Relaxed structures from a DFT study of W at the Σ3 (111)[1-10] symmetric tilt grain boundary in fcc Rh

They can include metastable forms and reference structures, such as a clean host or a free molecule. Learned potentials proposed many of the starting structures, and made any amorphous part.

A periodic cell (Rh143W), relaxed in r2SCAN with the first 12 atoms held:
144
Lattice="8.0623 4.6548 0 -8.0623 4.6548 0 0 0 26.3366" pbc="T T T"
Rh -0.672 1.163 0
Rh 2.016 1.164 0
Rh -4.703 3.491 0
Rh -2.016 3.491 0
Rh 0.672 3.491 0
Rh 3.359 3.491 0
Rh 6.047 3.491 0
Rh -3.359 5.818 0
Rh -0.672 5.818 0
Rh 2.016 5.818 0
Rh 4.703 5.818 0
Rh 0.672 8.146 0
Rh 0.67 0.386 2.198
Rh -3.361 2.713 2.198
Rh -0.674 2.713 2.198
Rh 2.013 2.714 2.198
Rh -4.707 5.04 2.202
Rh -2.017 5.042 2.2
Rh 0.671 5.04 2.202
Rh 3.357 5.041 2.198
Rh 6.045 5.043 2.202
Rh -3.361 7.368 2.2
Rh -0.675 7.368 2.2
Rh 2.014 7.369 2.198
Rh -2.02 1.935 4.385
Rh 0.668 1.937 4.387
Rh -6.049 4.265 4.385
Rh -3.363 4.265 4.385
Rh -0.676 4.265 4.385
Rh 2.01 4.265 4.385
Rh 4.699 4.264 4.385
Rh -4.706 6.591 4.385
Rh -2.019 6.591 4.392
Rh 0.667 6.592 4.385
Rh 3.355 6.591 4.387
Rh -0.676 8.918 4.385
Rh -0.676 1.155 6.585
Rh 2.014 1.163 6.585
Rh -4.703 3.489 6.585
Rh -2.021 3.474 6.564
Rh 0.662 3.489 6.585
Rh 3.343 3.494 6.564
Rh -3.362 5.816 6.587
Rh -0.679 5.816 6.588
Rh 2.007 5.819 6.585
Rh 4.697 5.81 6.585
Rh -2.02 8.14 6.588
Rh 0.679 8.149 6.564
Rh -3.363 2.711 8.782
Rh -0.678 2.711 8.783
Rh 2.01 2.713 8.782
Rh -7.395 5.038 8.783
Rh -4.714 5.035 8.78
Rh -2.021 5.05 8.795
Rh 0.672 5.036 8.779
Rh 3.353 5.038 8.783
Rh 6.042 5.045 8.779
Rh -3.355 7.361 8.795
Rh -0.688 7.36 8.795
Rh 2.01 7.368 8.783
Rh -2.022 1.935 10.969
Rh 0.665 1.934 10.971
Rh 4.707 4.241 10.97
Rh -6.054 4.262 10.969
Rh -3.353 4.282 10.969
Rh -0.691 4.282 10.97
Rh 2.009 4.262 10.969
Rh -4.686 6.591 10.969
W -2.023 6.589 11
Rh 0.641 6.589 10.97
Rh 3.352 6.59 10.971
Rh -0.691 8.896 10.97
Rh -0.68 1.159 13.169
Rh 2.006 1.158 13.168
Rh -4.712 3.484 13.168
Rh -2.025 3.478 13.176
Rh 0.664 3.484 13.168
Rh 3.344 3.488 13.176
Rh 6.038 3.495 13.159
Rh -3.377 5.808 13.159
Rh -0.672 5.808 13.159
Rh 2.009 5.813 13.169
Rh 4.693 5.814 13.168
Rh 0.669 8.144 13.176
Rh -2.021 1.931 15.374
Rh 0.666 1.935 15.373
Rh 3.353 1.941 15.374
Rh -6.049 4.265 15.375
Rh -3.36 4.26 15.374
Rh -0.682 4.26 15.375
Rh 2.006 4.265 15.374
Rh 4.692 4.26 15.374
Rh -2.021 6.59 15.369
Rh 0.666 6.596 15.374
Rh 3.353 6.59 15.373
Rh -0.673 8.915 15.374
Rh 0.668 0.385 17.562
Rh -3.365 2.709 17.561
Rh -0.677 2.709 17.562
Rh 2.008 2.712 17.561
Rh -4.708 5.039 17.559
Rh -2.021 5.039 17.558
Rh 0.665 5.039 17.559
Rh 3.352 5.04 17.562
Rh 6.041 5.037 17.559
Rh -3.365 7.366 17.558
Rh -0.678 7.366 17.558
Rh 2.012 7.367 17.562
Rh -0.677 1.161 19.755
Rh 2.011 1.16 19.755
Rh -4.708 3.488 19.755
Rh -2.02 3.488 19.756
Rh 0.667 3.488 19.755
Rh 3.355 3.487 19.756
Rh 6.042 3.488 19.755
Rh -3.363 5.816 19.755
Rh -0.676 5.815 19.755
Rh 2.011 5.815 19.755
Rh 4.698 5.816 19.755
Rh 0.667 8.142 19.756
Rh -2.018 1.937 21.95
Rh 0.669 1.937 21.951
Rh 3.357 1.938 21.951
Rh -6.05 4.265 21.95
Rh -3.362 4.265 21.951
Rh -0.675 4.265 21.951
Rh 2.013 4.265 21.95
Rh 4.7 4.264 21.951
Rh 7.388 4.265 21.951
Rh -2.018 6.592 21.95
Rh 0.669 6.592 21.951
Rh 3.357 6.592 21.951
Rh 0.669 0.386 24.137
Rh -3.362 2.714 24.137
Rh -0.674 2.714 24.137
Rh 2.014 2.713 24.137
Rh 4.701 2.713 24.137
Rh -4.705 5.041 24.137
Rh -2.018 5.041 24.137
Rh 0.67 5.041 24.137
Rh 3.357 5.041 24.137
Rh 6.044 5.041 24.137
Rh -0.674 7.368 24.137
Rh 2.013 7.368 24.137

A periodic cell (Rh143W), relaxed in r2SCAN with the first 12 atoms held:
144
Lattice="8.0623 4.6548 0 -8.0623 4.6548 0 0 0 26.3366" pbc="T T T"
Rh -0.672 1.163 0
Rh 2.016 1.164 0
Rh -4.703 3.491 0
Rh -2.016 3.491 0
Rh 0.672 3.491 0
Rh 3.359 3.491 0
Rh 6.047 3.491 0
Rh -3.359 5.818 0
Rh -0.672 5.818 0
Rh 2.016 5.818 0
Rh 4.703 5.818 0
Rh 0.672 8.146 0
Rh 0.673 0.389 2.199
Rh -3.358 2.717 2.199
Rh -0.671 2.717 2.199
Rh 2.017 2.717 2.199
Rh 4.704 2.716 2.2
Rh -4.702 5.045 2.2
Rh -2.015 5.045 2.2
Rh 0.673 5.044 2.2
Rh 3.36 5.044 2.2
Rh 6.047 5.044 2.2
Rh -0.671 7.371 2.199
Rh 2.016 7.372 2.199
Rh -2.014 1.943 4.384
Rh 0.673 1.942 4.384
Rh 3.362 1.942 4.387
Rh -6.047 4.269 4.389
Rh -3.358 4.271 4.387
Rh -0.668 4.269 4.389
Rh 2.017 4.27 4.384
Rh 4.704 4.272 4.389
Rh 7.392 4.27 4.384
Rh -2.015 6.597 4.387
Rh 0.673 6.598 4.384
Rh 3.361 6.598 4.384
Rh -0.669 1.169 6.581
Rh 2.02 1.169 6.581
Rh -4.699 3.497 6.581
Rh -2.014 3.497 6.581
Rh 0.672 3.497 6.579
Rh 3.363 3.494 6.581
Rh 6.049 3.494 6.581
Rh -3.356 5.823 6.589
Rh -0.671 5.824 6.581
Rh 2.018 5.823 6.581
Rh 4.706 5.82 6.579
Rh 0.678 8.153 6.579
Rh 0.678 0.397 8.78
Rh -3.356 2.706 8.755
Rh -0.673 2.722 8.779
Rh 2.006 2.728 8.755
Rh 4.707 2.72 8.787
Rh -4.697 5.05 8.787
Rh -2.013 5.05 8.787
Rh 3.362 5.044 8.779
Rh 6.052 5.045 8.78
Rh 0.673 5.053 8.78
Rh -0.656 7.383 8.756
Rh 2.023 7.377 8.78
Rh -2.014 1.948 10.966
Rh 0.677 1.947 10.966
Rh -6.051 4.269 10.964
Rh -3.355 4.287 10.996
Rh -0.662 4.269 10.964
Rh 2.02 4.271 10.966
Rh 4.706 4.281 10.964
Rh 7.393 4.271 10.967
Rh -4.688 6.594 10.996
Rh -2.025 6.593 10.995
Rh 0.673 6.601 10.967
Rh 3.364 6.602 10.966
Rh -0.669 1.17 13.168
Rh -4.7 3.507 13.168
Rh -2.015 3.508 13.168
Rh 0.677 3.496 13.169
Rh 3.37 3.49 13.168
Rh 6.039 3.49 13.168
Rh -6.035 5.82 13.168
W -3.357 5.824 13.168
Rh -0.68 5.819 13.168
Rh 2.018 5.825 13.168
Rh 4.705 5.827 13.169
Rh 0.671 8.15 13.168
Rh -3.355 4.287 15.341
Rh -4.687 6.594 15.341
Rh -2.024 6.594 15.34
Rh -2.013 1.948 15.371
Rh 0.678 1.947 15.371
Rh -6.05 4.269 15.373
Rh -0.661 4.269 15.373
Rh 2.02 4.271 15.37
Rh 4.707 4.282 15.373
Rh 7.394 4.271 15.37
Rh 0.673 6.602 15.37
Rh 3.365 6.602 15.37
Rh -4.698 5.05 17.55
Rh 0.678 0.397 17.557
Rh -3.356 2.706 17.581
Rh -0.673 2.722 17.558
Rh 2.006 2.729 17.581
Rh 4.706 2.719 17.55
Rh -2.014 5.05 17.55
Rh 3.361 5.045 17.558
Rh 6.052 5.045 17.558
Rh 0.673 5.052 17.558
Rh -0.656 7.383 17.581
Rh 2.023 7.377 17.557
Rh -3.356 5.824 19.747
Rh -0.669 1.169 19.755
Rh 2.021 1.17 19.756
Rh -4.698 3.498 19.756
Rh -2.013 3.498 19.756
Rh 0.672 3.498 19.758
Rh 3.363 3.494 19.756
Rh 6.049 3.495 19.756
Rh -0.67 5.824 19.756
Rh 2.019 5.824 19.755
Rh 4.706 5.82 19.758
Rh 0.678 8.153 19.757
Rh 3.363 1.943 21.95
Rh -6.046 4.27 21.947
Rh -3.357 4.272 21.95
Rh -0.667 4.269 21.947
Rh 4.705 4.273 21.947
Rh -2.014 6.598 21.949
Rh -2.013 1.943 21.952
Rh 0.675 1.943 21.952
Rh 2.018 4.271 21.952
Rh 7.393 4.271 21.953
Rh 0.674 6.598 21.953
Rh 3.362 6.598 21.952
Rh 0.673 0.389 24.137
Rh -3.359 2.718 24.137
Rh -0.671 2.717 24.137
Rh 2.017 2.716 24.137
Rh 4.704 2.716 24.137
Rh -4.702 5.045 24.137
Rh -2.015 5.045 24.137
Rh 0.672 5.044 24.137
Rh 3.36 5.044 24.137
Rh 6.047 5.044 24.137
Rh -0.672 7.371 24.137
Rh 2.016 7.372 24.137

A slab (Rh143W, net moment 3.7 μB), relaxed in r2SCAN with the first 12 atoms held:
144
Lattice="8.0623 4.6548 0 -8.0623 4.6548 0 0 0 37.06" pbc="T T F"
Rh -0.671 1.163 19.633
Rh -4.702 3.491 19.633
Rh -2.015 3.491 19.633
Rh 0.672 3.491 19.633
Rh 3.36 3.491 19.633
Rh 6.047 3.491 19.633
Rh -6.046 5.818 19.633
Rh -3.359 5.818 19.633
Rh -0.671 5.818 19.633
Rh 2.016 5.818 19.633
Rh 4.704 5.818 19.633
Rh 0.672 8.146 19.633
Rh -0.68 1.156 6.501
Rh -4.723 3.482 6.518
Rh -2.012 3.493 6.488
Rh 0.655 3.493 6.487
Rh 3.366 3.482 6.518
Rh 6.037 3.501 6.518
Rh -6.043 5.805 6.518
Rh -3.37 5.815 6.501
Rh -0.679 5.803 6.487
Rh 2.009 5.815 6.5
Rh 4.685 5.806 6.518
Rh 0.668 8.156 6.518
W -0.677 4.264 8.578
Rh 3.355 1.937 8.664
Rh -2.006 1.961 8.661
Rh 0.653 1.962 8.661
Rh -6.051 4.264 8.665
Rh -3.335 4.264 8.661
Rh 1.983 4.263 8.661
Rh 4.699 4.264 8.665
Rh 7.387 4.264 8.664
Rh -2.005 6.567 8.661
Rh 0.653 6.568 8.661
Rh 3.354 6.591 8.664
Rh 0.667 0.386 10.835
Rh -3.366 2.711 10.84
Rh -0.676 2.725 10.831
Rh 2.014 2.711 10.841
Rh -4.707 5.04 10.835
Rh -2.009 5.034 10.831
Rh 0.656 5.034 10.83
Rh 3.354 5.04 10.835
Rh 6.043 5.04 10.835
Rh -3.364 7.367 10.835
Rh -0.676 7.37 10.841
Rh 2.011 7.366 10.835
Rh 2.009 1.162 13.043
Rh -4.705 3.49 13.043
Rh -2.018 3.49 13.04
Rh 0.665 3.49 13.04
Rh 3.353 3.49 13.043
Rh -0.676 5.813 13.04
Rh 4.701 5.817 13.043
Rh -2.02 8.141 13.043
Rh 0.668 8.141 13.043
Rh -0.676 1.149 13.065
Rh -3.374 5.822 13.065
Rh 2.022 5.822 13.065
Rh -2.018 1.939 15.246
Rh 0.67 1.939 15.246
Rh 3.357 1.938 15.242
Rh -6.049 4.265 15.242
Rh -3.361 4.265 15.246
Rh -0.674 4.265 15.238
Rh 2.013 4.264 15.246
Rh 4.701 4.265 15.242
Rh 7.388 4.265 15.242
Rh -2.017 6.592 15.246
Rh 0.669 6.592 15.246
Rh 3.357 6.592 15.242
Rh -3.362 2.713 17.429
Rh -0.673 2.715 17.432
Rh 2.016 2.713 17.429
Rh 4.701 2.715 17.433
Rh -7.392 5.041 17.433
Rh -4.705 5.042 17.433
Rh -2.016 5.041 17.432
Rh 0.67 5.041 17.432
Rh 3.359 5.042 17.433
Rh 6.046 5.041 17.433
Rh -0.673 7.371 17.429
Rh 2.015 7.369 17.433
Rh 0.672 0.388 21.835
Rh -3.359 2.715 21.835
Rh -0.671 2.715 21.835
Rh 2.016 2.715 21.835
Rh 4.704 2.715 21.835
Rh -4.702 5.042 21.835
Rh -2.015 5.042 21.835
Rh 0.672 5.042 21.835
Rh 3.36 5.042 21.835
Rh 6.047 5.042 21.835
Rh -0.671 7.37 21.835
Rh 2.016 7.37 21.835
Rh -2.016 1.938 24.023
Rh 0.671 1.938 24.023
Rh 3.359 1.939 24.023
Rh -6.047 4.266 24.023
Rh -3.36 4.266 24.023
Rh -0.672 4.266 24.024
Rh 2.015 4.266 24.023
Rh 4.703 4.266 24.023
Rh -2.016 6.593 24.023
Rh 0.672 6.593 24.023
Rh 3.359 6.593 24.023
Rh -0.672 8.92 24.023
Rh -0.673 1.162 26.229
Rh -4.705 3.489 26.23
Rh -2.017 3.489 26.23
Rh 0.67 3.489 26.23
Rh 3.358 3.489 26.23
Rh -6.048 5.817 26.23
Rh -3.361 5.816 26.229
Rh -0.673 5.816 26.23
Rh 2.014 5.816 26.229
Rh 4.701 5.817 26.23
Rh -2.017 8.144 26.23
Rh 0.67 8.144 26.23
Rh -3.36 2.714 28.408
Rh -0.672 2.714 28.408
Rh 2.015 2.714 28.408
Rh -7.391 5.041 28.408
Rh -4.704 5.041 28.408
Rh -2.016 5.041 28.408
Rh 0.671 5.041 28.408
Rh 3.359 5.041 28.408
Rh 6.046 5.041 28.408
Rh -3.36 7.368 28.408
Rh -0.672 7.369 28.408
Rh 2.015 7.369 28.408
Rh -2.019 1.937 30.561
Rh 0.669 1.937 30.561
Rh -6.05 4.264 30.561
Rh -3.362 4.264 30.561
Rh -0.675 4.264 30.561
Rh 2.013 4.264 30.561
Rh 4.7 4.264 30.561
Rh -4.706 6.591 30.561
Rh -2.018 6.591 30.561
Rh 0.669 6.591 30.561
Rh 3.356 6.591 30.561
Rh -0.675 8.919 30.561
